Relaxed surfaces of MnCu3Al4 (R-3m)

Miller indices refer to the conventional cell with roughly a = 4.1 Å, c = 25.3 Å. A slab's termination, or an adsorbate's site, needn't be the most stable one. Unless it was free, the lattice is the bulk crystal's, which may come from another functional.

A (0001) slab (32 Al, 24 Cu and 8 Mn atoms), relaxed in r2SCAN with the first 24 atoms held:
64
Lattice="4.1182 0 0 0 14.2387 0 0 0 29.2516" pbc="T T F"
Mn 0 2.334 12.111
Mn 2.059 5.911 12.122
Mn 0 9.453 12.111
Mn 2.059 13.03 12.122
Cu 2.059 1.166 12.919
Cu 0 4.711 12.909
Cu 2.059 8.285 12.919
Cu 0 11.83 12.909
Al 2.059 3.534 13.833
Al 0 7.1 13.825
Al 2.059 10.653 13.833
Al 0 14.22 13.825
Al 2.059 1.153 15.419
Al 0 4.713 15.419
Al 2.059 8.272 15.419
Al 0 11.833 15.419
Cu 2.059 3.525 16.256
Cu 0 7.085 16.256
Cu 2.059 10.645 16.256
Cu 0 14.204 16.256
Al 0 2.337 17.094
Al 2.059 5.898 17.094
Al 0 9.457 17.094
Al 2.059 13.017 17.094
Al 0 2.338 7.344
Al 2.059 5.901 7.335
Al 0 9.458 7.344
Al 2.059 13.02 7.335
Cu 2.059 1.154 7.97
Cu 0 4.713 7.959
Cu 2.059 8.273 7.97
Cu 0 11.833 7.959
Al 2.059 3.527 8.795
Al 0 7.08 8.795
Al 2.059 10.647 8.795
Al 0 14.2 8.795
Al 2.059 1.147 10.399
Al 0 4.708 10.388
Al 2.059 8.266 10.399
Al 0 11.827 10.388
Cu 2.059 3.533 11.335
Cu 0 7.077 11.327
Cu 2.059 10.652 11.335
Cu 0 14.197 11.327
Al 2.059 3.518 18.726
Al 2.059 10.637 18.726
Al 0 7.072 18.759
Al 0 14.192 18.759
Cu 0 2.343 19.531
Cu 2.059 5.884 19.53
Cu 0 9.462 19.531
Cu 2.059 13.003 19.53
Mn 2.059 1.133 20.543
Mn 0 4.733 20.529
Mn 2.059 8.252 20.543
Mn 0 11.852 20.529
Cu 2.059 3.521 21.262
Cu 0 7.096 21.349
Cu 2.059 10.64 21.262
Cu 0 14.216 21.349
Al 0 2.362 21.976
Al 2.059 5.892 21.983
Al 0 9.482 21.976
Al 2.059 13.011 21.983

A (10-14) slab (64 Al, 48 Cu and 16 Mn atoms), relaxed in r2SCAN:
128
Lattice="10.3866 0 0 3.8968 15.1149 0 0 0 25.9886" pbc="T T F"
Al 2.049 3.097 7.501
Al 10.802 6.902 7.49
Al 9.19 10.655 7.501
Al 7.557 14.459 7.49
Cu 1.697 0.724 7.835
Cu 10.479 4.508 7.806
Cu 8.839 8.281 7.835
Cu 7.235 12.065 7.806
Mn 9.947 2.052 7.926
Mn 8.335 5.818 7.936
Mn 6.702 9.609 7.926
Mn 5.09 13.375 7.936
Al 6.188 2.655 8.03
Al 2.943 10.212 8.03
Al 4.567 6.437 8.066
Al 11.709 13.995 8.066
Cu 5.774 0.239 8.426
Cu 4.154 4.017 8.423
Cu 2.529 7.796 8.426
Cu 11.295 11.575 8.423
Al 3.795 1.625 8.983
Cu 8.249 3.551 8.98
Al 2.171 5.404 8.969
Cu 6.645 7.333 8.978
Al 10.937 9.182 8.983
Cu 5.004 11.109 8.98
Al 9.313 12.961 8.969
Cu 13.786 14.89 8.978
Al 7.747 1.099 9.605
Al 6.129 4.866 9.603
Al 4.502 8.657 9.605
Al 13.27 12.424 9.603
Al 10.211 4.383 10.242
Al 6.966 11.941 10.242
Al 1.453 0.601 10.26
Al 8.594 8.158 10.26
Cu 9.78 1.959 10.69
Cu 8.144 5.736 10.706
Cu 6.535 9.517 10.69
Cu 4.899 13.294 10.706
Al 5.408 0.073 10.888
Al 3.786 3.853 10.888
Al 2.163 7.63 10.888
Al 10.928 11.41 10.888
Mn 7.745 3.317 11.4
Mn 6.103 7.103 11.396
Mn 4.5 10.874 11.4
Mn 13.245 14.661 11.396
Cu 3.38 1.439 11.479
Cu 1.758 5.216 11.472
Cu 10.522 8.997 11.479
Cu 8.9 12.773 11.472
Al 1.356 2.808 12.043
Al 10.122 6.583 12.044
Al 8.498 10.365 12.043
Al 6.877 14.14 12.044
Cu 7.375 0.931 12.136
Cu 5.767 4.706 12.131
Cu 4.13 8.489 12.136
Cu 12.909 12.264 12.131
Al 5.294 2.274 12.725
Al 3.676 6.051 12.731
Al 12.436 9.831 12.725
Al 10.818 13.608 12.731
Al 9.41 1.786 13.258
Al 7.792 5.562 13.264
Al 6.165 9.343 13.258
Al 4.547 13.12 13.264
Al 2.964 1.254 13.944
Cu 7.319 3.13 13.858
Al 1.344 5.029 13.945
Cu 5.711 6.905 13.853
Al 10.106 8.811 13.944
Cu 4.074 10.687 13.858
Al 8.485 12.586 13.945
Cu 12.853 14.462 13.853
Cu 0.941 2.62 14.516
Cu 9.706 6.397 14.509
Cu 8.083 10.178 14.516
Cu 6.461 13.954 14.509
Mn 6.983 0.733 14.593
Mn 5.342 4.52 14.589
Mn 3.738 8.29 14.593
Mn 12.483 12.077 14.589
Al 0.536 0.206 15.1
Al 9.3 3.984 15.101
Al 7.678 7.763 15.1
Al 6.055 11.541 15.101
Cu 4.943 2.1 15.283
Cu 3.307 5.877 15.298
Cu 12.084 9.657 15.283
Cu 10.448 13.434 15.298
Al 2.875 3.453 15.747
Al 11.634 7.235 15.729
Al 10.017 11.01 15.747
Al 8.389 14.793 15.729
Al 6.958 2.97 16.385
Al 5.339 6.737 16.384
Al 3.713 10.527 16.385
Al 12.481 14.294 16.384
Cu 6.442 0.504 17.011
Al 10.915 2.432 17.02
Cu 4.837 4.285 17.009
Al 9.291 6.212 17.005
Cu 3.197 8.061 17.011
Al 7.67 9.99 17.02
Cu 11.979 11.842 17.009
Al 6.046 13.769 17.005
Cu 0.17 0.04 17.563
Cu 8.933 3.819 17.566
Cu 7.312 7.598 17.563
Cu 5.688 11.376 17.566
Al 8.519 1.399 17.922
Al 5.274 8.956 17.922
Al 6.899 5.181 17.958
Al 3.654 12.739 17.958
Mn 4.751 2.018 18.053
Mn 3.139 5.785 18.062
Mn 11.893 9.576 18.053
Mn 10.281 13.342 18.062
Cu 2.607 3.328 18.183
Cu 11.389 7.112 18.153
Cu 9.748 10.886 18.183
Cu 8.144 14.67 18.153
Al 2.284 0.935 18.499
Al 11.038 4.739 18.487
Al 9.426 8.492 18.499
Al 7.793 12.297 18.487

A (10-11) slab (32 Al, 24 Cu and 8 Mn atoms, net moment 0.3 μB), relaxed in r2SCAN:
64
Lattice="4.1182 0 0 0 16.7285 0 0 0 28.3728" pbc="T T F"
Mn 0 7.899 7.051
Al 2.059 11.179 8.123
Al 0 2.897 8.203
Cu 2.059 8.746 8.2
Cu 0 0.386 8.264
Al 2.059 6.348 8.565
Al 0 14.645 8.719
Cu 2.059 3.957 8.935
Cu 0 12.258 8.949
Al 2.059 1.503 9.15
Al 0 9.853 9.251
Cu 2.059 15.795 9.428
Cu 0 7.426 9.581
Al 0 4.985 9.94
Al 2.059 13.277 9.921
Mn 0 0 10.63
Mn 2.059 8.402 10.675
Al 2.059 3.43 11.366
Al 0 11.782 11.393
Cu 2.059 0.952 11.678
Cu 0 9.307 11.778
Al 2.059 15.198 11.99
Al 0 6.843 12.083
Cu 0 4.442 12.413
Cu 2.059 12.802 12.424
Al 0 2.039 12.734
Al 2.059 10.403 12.791
Cu 2.059 7.92 13.138
Cu 0 16.272 13.081
Al 0 13.806 13.449
Al 2.059 5.44 13.473
Mn 2.059 0.508 14.143
Mn 0 8.878 14.235
Al 0 3.939 14.876
Al 2.059 12.306 14.903
Cu 0 1.467 15.214
Cu 2.059 9.845 15.273
Al 2.059 7.35 15.63
Al 0 15.712 15.572
Cu 2.059 4.938 15.934
Cu 0 13.306 15.928
Al 2.059 2.532 16.255
Al 0 10.903 16.36
Cu 2.059 0.061 16.602
Cu 0 8.419 16.693
Al 0 5.946 16.978
Al 2.059 14.319 16.958
Mn 0 0.986 17.677
Mn 2.059 9.383 17.726
Al 2.059 4.391 18.4
Al 0 12.818 18.429
Cu 2.059 1.954 18.767
Cu 0 10.313 18.937
Al 2.059 16.245 19.109
Al 0 7.879 19.206
Cu 0 5.425 19.407
Cu 2.059 13.842 19.397
Al 2.059 11.461 19.652
Al 0 3.051 19.805
Cu 0 0.635 20.148
Al 2.059 6.481 20.128
Cu 2.059 8.993 20.093
Al 0 14.916 20.216
Mn 2.059 1.541 21.268

A (10-17) slab (32 Al, 24 Cu and 8 Mn atoms, net moment 0.2 μB), relaxed in r2SCAN with the first 36 atoms held:
64
Lattice="4.1182 0 0 -2.0591 11.7324 0 0 0 33.8187" pbc="T T F"
Cu 0 8.967 11.415
Al 2.059 10.446 11.608
Al 0 1.529 12.164
Cu 2.059 2.962 12.408
Al 0 4.395 12.653
Al 0 7.21 13.209
Cu 2.059 8.689 13.402
Mn 0 10.087 13.654
Cu 2.059 11.492 13.944
Al 2.059 1.246 14.12
Al 2.059 4.052 14.676
Cu 0 5.484 14.92
Al 2.059 6.917 15.164
Al 2.059 9.722 15.721
Cu 0 11.209 15.897
Mn 0 0.882 16.186
Cu 2.059 2.28 16.438
Al 0 3.758 16.632
Al 0 6.574 17.187
Cu 2.059 8.007 17.432
Al 0 9.44 17.677
Al 2.059 0.523 18.232
Cu 0 2.002 18.426
Mn 2.059 3.399 18.678
Cu 0 4.805 18.967
Al 2.059 6.291 19.143
Al 2.059 9.097 19.7
Cu 0 10.529 19.944
Al 0 0.229 20.188
Al 0 3.035 20.744
Cu 2.059 4.521 20.92
Mn 0 5.927 21.21
Cu 2.059 7.324 21.462
Al 0 8.803 21.655
Al 0 11.619 22.211
Cu 0 1.319 22.456
Al 2.059 8.404 7.489
Cu 0 9.758 7.507
Al 2.059 11.17 7.71
Al 0 2.262 8.215
Cu 2.059 3.633 8.409
Mn 0 5.023 8.374
Cu 2.059 6.38 8.906
Al 0 7.87 9.094
Al 0 10.792 9.707
Cu 0 0.488 9.931
Al 2.059 1.884 10.153
Al 2.059 4.664 10.678
Cu 0 6.116 10.823
Mn 2.059 7.563 11.129
Al 2.059 2.747 22.69
Al 2.059 5.555 23.261
Cu 0 7.05 23.417
Mn 2.059 8.412 23.731
Cu 0 9.848 24.009
Al 2.059 11.302 24.155
Al 0 2.464 24.751
Cu 2.059 3.823 24.967
Al 0 5.295 25.164
Al 0 8.043 25.762
Cu 2.059 9.562 25.892
Cu 0 0.499 26.401
Al 2.059 1.769 26.366
Mn 0 10.792 26.518
